Relaxed crystal structures

VWSi2 (I4mm), relaxed in r2SCAN:
{"group": "I4mm", "cell": {"a": 3.085, "c": 12.941}, "sites": [["V", "2a", 0, 0, 0], ["W", "2a", 0, 0, 0.3865], ["Si", "2a", 0, 0, 0.5967], ["Si", "2a", 0, 0, 0.783]]}

VWSi2 (P21), relaxed in r2SCAN:
{"group": "P2_1", "cell": {"a": 4.796, "b": 4.797, "c": 4.795, "beta": 90}, "sites": [["V", "2a", 0.1441, 0.137, 0.8918], ["W", "2a", 0.3666, 0.8617, 0.3846], ["Si", "2a", 0.8589, 0.8454, 0.6], ["Si", "2a", 0.6654, 0.149, 0.0945]]}

VWSi2 (Ibam), relaxed in r2SCAN:
{"group": "Ibam", "cell": {"a": 9.282, "b": 9.813, "c": 4.737}, "sites": [["W", "8j", 0.0775, 0.2147, 0], ["V", "8j", 0.2497, 0.9321, 0], ["Si", "8j", 0.1639, 0.6762, 0], ["Si", "4a", 0, 0, 0.25], ["Si", "4b", 0.5, 0, 0.25]]}

V5W4Si7 (I222), no spin, relaxed in r2SCAN:
{"group": "I222", "cell": {"a": 9.54, "b": 9.497, "c": 4.71}, "sites": [["W", "8k", 0.0778, 0.2241, 0.2525], ["V", "8k", 0.2236, 0.9249, 0.2479], ["Si", "8k", 0.1663, 0.6628, 0.251], ["Si", "2a", 0, 0, 0], ["Si", "2c", 0, 0, 0.5], ["Si", "2b", 0.5, 0, 0], ["V", "2d", 0, 0.5, 0]]}

VWSi2 (P4/nmm), relaxed in r2SCAN:
{"group": "P4/nmm", "origin": 2, "cell": {"a": 3.145, "c": 108.812}, "sites": [["W", "2c", 0.25, 0.25, 0.0073], ["W", "2c", 0.75, 0.75, 0.0219], ["W", "2c", 0.25, 0.25, 0.0366], ["W", "2c", 0.75, 0.75, 0.0512], ["W", "2c", 0.25, 0.25, 0.0659], ["W", "2c", 0.75, 0.75, 0.0805], ["W", "2c", 0.25, 0.25, 0.0952], ["W", "2c", 0.75, 0.75, 0.1096], ["W", "2c", 0.25, 0.25, 0.1244], ["W", "2c", 0.75, 0.75, 0.1386], ["Si", "2c", 0.25, 0.25, 0.1512], ["V", "2c", 0.75, 0.75, 0.1632], ["Si", "2c", 0.25, 0.25, 0.175], ["Si", "2c", 0.75, 0.75, 0.1872], ["V", "2c", 0.25, 0.25, 0.1986], ["Si", "2c", 0.75, 0.75, 0.2104], ["Si", "2c", 0.25, 0.25, 0.2224], ["V", "2c", 0.75, 0.75, 0.2341], ["Si", "2c", 0.25, 0.25, 0.2458], ["Si", "2c", 0.75, 0.75, 0.2579], ["V", "2c", 0.25, 0.25, 0.2695], ["Si", "2c", 0.75, 0.75, 0.2812], ["Si", "2c", 0.25, 0.25, 0.2933], ["V", "2c", 0.75, 0.75, 0.305], ["Si", "2c", 0.25, 0.25, 0.3167], ["Si", "2c", 0.75, 0.75, 0.3288], ["V", "2c", 0.25, 0.25, 0.3404], ["Si", "2c", 0.75, 0.75, 0.3521], ["Si", "2c", 0.25, 0.25, 0.3642], ["V", "2c", 0.75, 0.75, 0.3759], ["Si", "2c", 0.25, 0.25, 0.3876], ["Si", "2c", 0.75, 0.75, 0.3997], ["V", "2c", 0.25, 0.25, 0.4114], ["Si", "2c", 0.75, 0.75, 0.423], ["Si", "2c", 0.25, 0.25, 0.4351], ["V", "2c", 0.75, 0.75, 0.4468], ["Si", "2c", 0.25, 0.25, 0.4585], ["Si", "2c", 0.75, 0.75, 0.4706], ["V", "2c", 0.25, 0.25, 0.4823], ["Si", "2c", 0.75, 0.75, 0.4939]]}

VWSi2 (Immm), relaxed in r2SCAN:
{"group": "Immm", "cell": {"a": 16.666, "b": 7.856, "c": 4.972}, "sites": [["V", "8k", 0.25, 0.25, 0.25], ["V", "4g", 0, 0.2472, 0], ["W", "4e", 0.1365, 0, 0], ["W", "8n", 0.4096, 0.2506, 0], ["Si", "8n", 0.1337, 0.3482, 0], ["Si", "4e", 0.3065, 0, 0], ["Si", "4f", 0.3059, 0.5, 0], ["Si", "4i", 0, 0, 0.2655], ["Si", "4j", 0.5, 0, 0.2394]]}

VWSi2 (P21/m), relaxed in r2SCAN:
{"group": "P2_1/m", "cell": {"a": 5.736, "b": 4.054, "c": 4.705, "beta": 89.74}, "sites": [["V", "2e", 0.1756, 0.25, 0.1464], ["W", "2e", 0.6815, 0.25, 0.3507], ["Si", "2e", 0.0513, 0.25, 0.6525], ["Si", "2e", 0.5381, 0.25, 0.8452]]}

VWSi2 (P1), relaxed in r2SCAN:
{"group": "P1", "cell": {"a": 15.912, "b": 7.674, "c": 4.764, "alpha": 89.7, "beta": 89.99, "gamma": 90.06}, "sites": [["W", "1a", 0.143, 0.112, 0], ["W", "1a", 0.8513, 0.868, -0.0111], ["W", "1a", 0.8527, 0.1099, 0.4981], ["W", "1a", 0.1425, 0.8673, 0.4905], ["W", "1a", 0.6382, 0.6187, 0.5015], ["W", "1a", 0.3538, 0.3718, 0.4911], ["W", "1a", 0.3532, 0.6124, 0.0004], ["W", "1a", 0.6408, 0.3695, -0.0082], ["W", "1a", 0.0553, 0.7343, -0.0037], ["V", "1a", 0.9318, 0.2409, -0.0057], ["V", "1a", 0.9306, 0.7364, 0.496], ["W", "1a", 0.0556, 0.2442, 0.4946], ["W", "1a", 0.5559, 0.2382, 0.4962], ["V", "1a", 0.4326, 0.7445, 0.4944], ["V", "1a", 0.4335, 0.2399, -0.004], ["V", "1a", 0.5549, 0.7478, -0.0063], ["Si", "1a", 0.2824, -0.0122, 0.2452], ["V", "1a", 0.3051, -0.0089, 0.7452], ["V", "1a", 0.6854, -0.0086, 0.2447], ["V", "1a", 0.6877, -0.0093, 0.7464], ["Si", "1a", 0.7788, 0.4995, 0.7447], ["V", "1a", 0.8032, 0.4914, 0.2454], ["V", "1a", 0.1882, 0.4898, 0.2452], ["V", "1a", 0.1861, 0.4898, 0.7453], ["Si", "1a", 0.2851, 0.2928, -0.0095], ["Si", "1a", 0.7039, 0.7031, 0.0178], ["Si", "1a", 0.7091, 0.28, 0.4785], ["Si", "1a", 0.2844, 0.6883, 0.5011], ["Si", "1a", 0.7827, 0.7935, 0.4871], ["Si", "1a", 0.2095, 0.2015, 0.5134], ["Si", "1a", 0.2088, 0.7786, -0.0252], ["Si", "1a", 0.7837, 0.1899, -0.0015], ["Si", "1a", 0.058, 0.4031, 0.0004], ["Si", "1a", 0.9246, 0.5675, -0.0287], ["Si", "1a", 0.9242, 0.4099, 0.5207], ["Si", "1a", 0.0577, 0.5757, 0.4902], ["Si", "1a", 0.5577, 0.9071, 0.5015], ["Si", "1a", 0.4255, 0.0709, 0.4688], ["Si", "1a", 0.4275, 0.9102, 0.0148], ["Si", "1a", 0.5583, 0.0733, -0.0102], ["Si", "1a", -0.008, -0.0111, 0.245], ["Si", "1a", -0.0062, -0.0111, 0.745], ["Si", "1a", 0.4959, 0.4964, 0.2434], ["Si", "1a", 0.4938, 0.4961, 0.7472]]}

VWSi2 (Cmme), relaxed in r2SCAN:
{"group": "Cmme", "cell": {"a": 13.409, "b": 4.623, "c": 34.802}, "sites": [["Si", "4a", 0.25, 0, 0], ["V", "8n", 0.1006, 0.25, 0.0283], ["Si", "4g", 0, 0.75, 0.0319], ["V", "8n", 0.3256, 0.25, 0.0565], ["Si", "8n", 0.1654, 0.25, 0.0946], ["V", "8m", 0, 0.0009, 0.0955], ["W", "8n", 0.3254, 0.25, 0.1341], ["Si", "4g", 0, 0.75, 0.1597], ["V", "8n", 0.0986, 0.25, 0.1636], ["Si", "8l", 0.25, 0, 0.1923], ["V", "8n", 0.4016, 0.25, 0.2198], ["Si", "4g", 0, 0.25, 0.2264], ["W", "8n", 0.1789, 0.25, 0.2509], ["Si", "8n", 0.3424, 0.25, 0.2917], ["Si", "4g", 0, 0.25, 0.2946], ["W", "8n", 0.1652, 0.25, 0.3308], ["W", "4g", 0, 0.75, 0.3336], ["Si", "8n", 0.3322, 0.25, 0.3681], ["Si", "4g", 0, 0.25, 0.3692], ["Si", "8n", 0.1666, 0.25, 0.4065], ["Si", "4g", 0, 0.75, 0.4066], ["W", "8n", 0.3333, 0.25, 0.4438], ["W", "4g", 0, 0.25, 0.444], ["Si", "8n", 0.1666, 0.25, 0.481], ["Si", "4g", 0, 0.75, 0.481]]}

VWSi2 (Pm), relaxed in r2SCAN:
{"group": "Pm", "cell": {"a": 11.177, "b": 4.78, "c": 7.488, "beta": 109.72}, "sites": [["W", "1a", 0.336, 0, 0.288], ["W", "1a", 0.6387, 0, 0.9394], ["W", "1b", 0.3384, 0.5, 0.0463], ["W", "1b", 0.6375, 0.5, 0.6925], ["W", "1a", -0.0177, 0, 0.239], ["W", "1b", -0.0159, 0.5, 0.7399], ["W", "1a", 0.2009, 0, 0.8412], ["V", "1a", 0.7667, 0, 0.6227], ["V", "1b", 0.2029, 0.5, 0.3578], ["V", "1b", 0.7674, 0.5, 0.1388], ["V", "2c", 0.5847, 0.2503, 0.2897], ["V", "2c", 0.3879, 0.2522, 0.6886], ["Si", "1a", 0.1899, 0, 0.4965], ["Si", "1a", 0.7793, 0, 0.2982], ["Si", "1b", 0.1903, 0.5, 0.6841], ["Si", "1b", 0.7806, 0.5, 0.4769], ["Si", "1a", 0.5412, 0, 0.5665], ["Si", "1a", 0.4338, 0, 0.0116], ["Si", "1b", 0.5416, 0.5, 0.9688], ["Si", "1b", 0.431, 0.5, 0.414], ["Si", "2c", 0.1098, 0.2522, 0.0576], ["Si", "2c", 0.857, 0.2502, 0.9255], ["Si", "1a", -0.0188, 0, 0.5868], ["Si", "1b", -0.0155, 0.5, 0.3898]]}

VWSi2 (P2/m), relaxed in r2SCAN:
{"group": "P2/m", "cell": {"a": 21.11, "b": 4.795, "c": 7.565, "beta": 90.01}, "sites": [["W", "2m", 0.0549, 0, 0.2509], ["W", "2n", 0.0549, 0.5, 0.7492], ["Si", "2m", 0.0538, 0, 0.5952], ["Si", "2n", 0.0539, 0.5, 0.4046], ["W", "2m", 0.1643, 0, 0.7412], ["W", "2n", 0.1646, 0.5, 0.2587], ["Si", "2m", 0.1596, 0, 0.4039], ["Si", "2n", 0.1594, 0.5, 0.596], ["Si", "2i", 0, 0.25, 0], ["Si", "4o", 0.1196, 0.2499, 0.0002], ["V", "2m", 0.2323, 0, 0.1197], ["V", "2n", 0.2321, 0.5, 0.8796], ["V", "4o", 0.258, 0.251, 0.4995], ["Si", "2m", 0.2789, 0, 0.8004], ["Si", "2n", 0.2798, 0.5, 0.2004], ["Si", "2m", 0.3325, 0, 0.2971], ["Si", "2n", 0.3325, 0.5, 0.6983], ["V", "4o", 0.3536, 0.2513, -0.0025], ["W", "2m", 0.3811, 0, 0.6133], ["V", "2n", 0.3827, 0.5, 0.3832], ["W", "2m", 0.4472, 0, 0.2448], ["W", "2n", 0.4481, 0.5, 0.753], ["Si", "2m", 0.4502, 0, 0.9058], ["Si", "2n", 0.4496, 0.5, 0.0924], ["Si", "2l", 0.5, 0.2494, 0.5]]}

VWSi2 (Pmma), relaxed in r2SCAN:
{"group": "Pmma", "cell": {"a": 4.783, "b": 21.564, "c": 7.458}, "sites": [["W", "2e", 0.25, 0, 0.748], ["Si", "2e", 0.25, 0, 0.4018], ["W", "4k", 0.25, 0.1087, 0.2521], ["Si", "4k", 0.25, 0.1078, 0.597], ["W", "4k", 0.25, 0.2176, 0.7416], ["Si", "4k", 0.25, 0.2122, 0.4015], ["Si", "4g", 0, 0.0565, 0], ["Si", "4g", 0, 0.1734, 0], ["W", "4k", 0.25, 0.2887, 0.1199], ["V", "4h", 0, 0.3104, 0.5], ["Si", "4k", 0.25, 0.3329, 0.7938], ["Si", "4k", 0.25, 0.3891, 0.305], ["V", "4g", 0, 0.4053, 0], ["V", "4k", 0.25, 0.4318, 0.6181], ["V", "2f", 0.25, 0.5, 0.2413], ["Si", "2f", 0.25, 0.5, 0.8907]]}

V2W5Si8 (Cmme), no spin, relaxed in r2SCAN:
{"group": "Cmme", "cell": {"a": 13.38, "b": 4.564, "c": 13.685}, "sites": [["Si", "4a", 0.25, 0, 0], ["V", "8n", 0.4012, 0.25, 0.0672], ["Si", "4g", 0, 0.25, 0.0905], ["W", "8n", 0.18, 0.25, 0.1501], ["Si", "8n", 0.3441, 0.25, 0.2541], ["Si", "4g", 0, 0.25, 0.2629], ["W", "8n", 0.165, 0.25, 0.3537], ["W", "4g", 0, 0.75, 0.3627], ["Si", "8n", 0.3319, 0.25, 0.4501], ["Si", "4g", 0, 0.25, 0.4529]]}

VWSi2 (Pm), relaxed in PBEsol:
{"group": "Pm", "cell": {"a": 11.22, "b": 4.762, "c": 7.503, "beta": 109.52}, "sites": [["V", "1a", 0.348, 0, 0.293], ["W", "1a", 0.6404, 0, 0.9362], ["V", "1b", 0.3491, 0.5, 0.0567], ["V", "1b", 0.6407, 0.5, 0.7017], ["W", "1a", -0.0035, 0, 0.248], ["W", "1b", -0.0044, 0.5, 0.7475], ["W", "1a", 0.2127, 0, 0.8474], ["W", "1a", 0.7778, 0, 0.6305], ["W", "1b", 0.2134, 0.5, 0.3651], ["W", "1b", 0.7788, 0.5, 0.1471], ["V", "2c", 0.5912, 0.2509, 0.2943], ["V", "2c", 0.3993, 0.2511, 0.6991], ["Si", "1a", 0.2041, 0, 0.5038], ["Si", "1a", 0.7887, 0, 0.2968], ["Si", "1b", 0.2039, 0.5, 0.7005], ["Si", "1b", 0.7869, 0.5, 0.4919], ["Si", "1a", 0.5469, 0, 0.5686], ["Si", "1a", 0.44, 0, 0.0225], ["Si", "1b", 0.547, 0.5, 0.9748], ["Si", "1b", 0.4426, 0.5, 0.4212], ["Si", "2c", 0.1215, 0.2502, 0.0605], ["Si", "2c", 0.8715, 0.2501, 0.9355], ["Si", "1a", -0.0043, 0, 0.5931], ["Si", "1b", -0.004, 0.5, 0.4027]]}

VWSi2 (Pmn21), relaxed in r2SCAN:
{"group": "Pmn2_1", "cell": {"a": 3.251, "b": 8.575, "c": 7.743}, "sites": [["V", "2a", 0, 0.1373, 0], ["V", "2a", 0, 0.8375, 0.233], ["W", "2a", 0, 0.1383, 0.4546], ["W", "2a", 0, 0.4193, 0.7263], ["Si", "2a", 0, 0.35, 0.2243], ["Si", "2a", 0, 0.6247, 0.9741], ["Si", "2a", 0, 0.6308, 0.4805], ["Si", "2a", 0, 0.9509, 0.7252]]}

VWSi2 (Pmn21), relaxed in PBEsol:
{"group": "Pmn2_1", "cell": {"a": 3.227, "b": 8.518, "c": 7.768}, "sites": [["V", "2a", 0, 0.1362, 0], ["V", "2a", 0, 0.8385, 0.2357], ["W", "2a", 0, 0.1368, 0.4598], ["W", "2a", 0, 0.419, 0.7293], ["Si", "2a", 0, 0.3473, 0.2269], ["Si", "2a", 0, 0.6247, 0.9778], ["Si", "2a", 0, 0.6313, 0.4825], ["Si", "2a", 0, 0.9474, 0.7276]]}
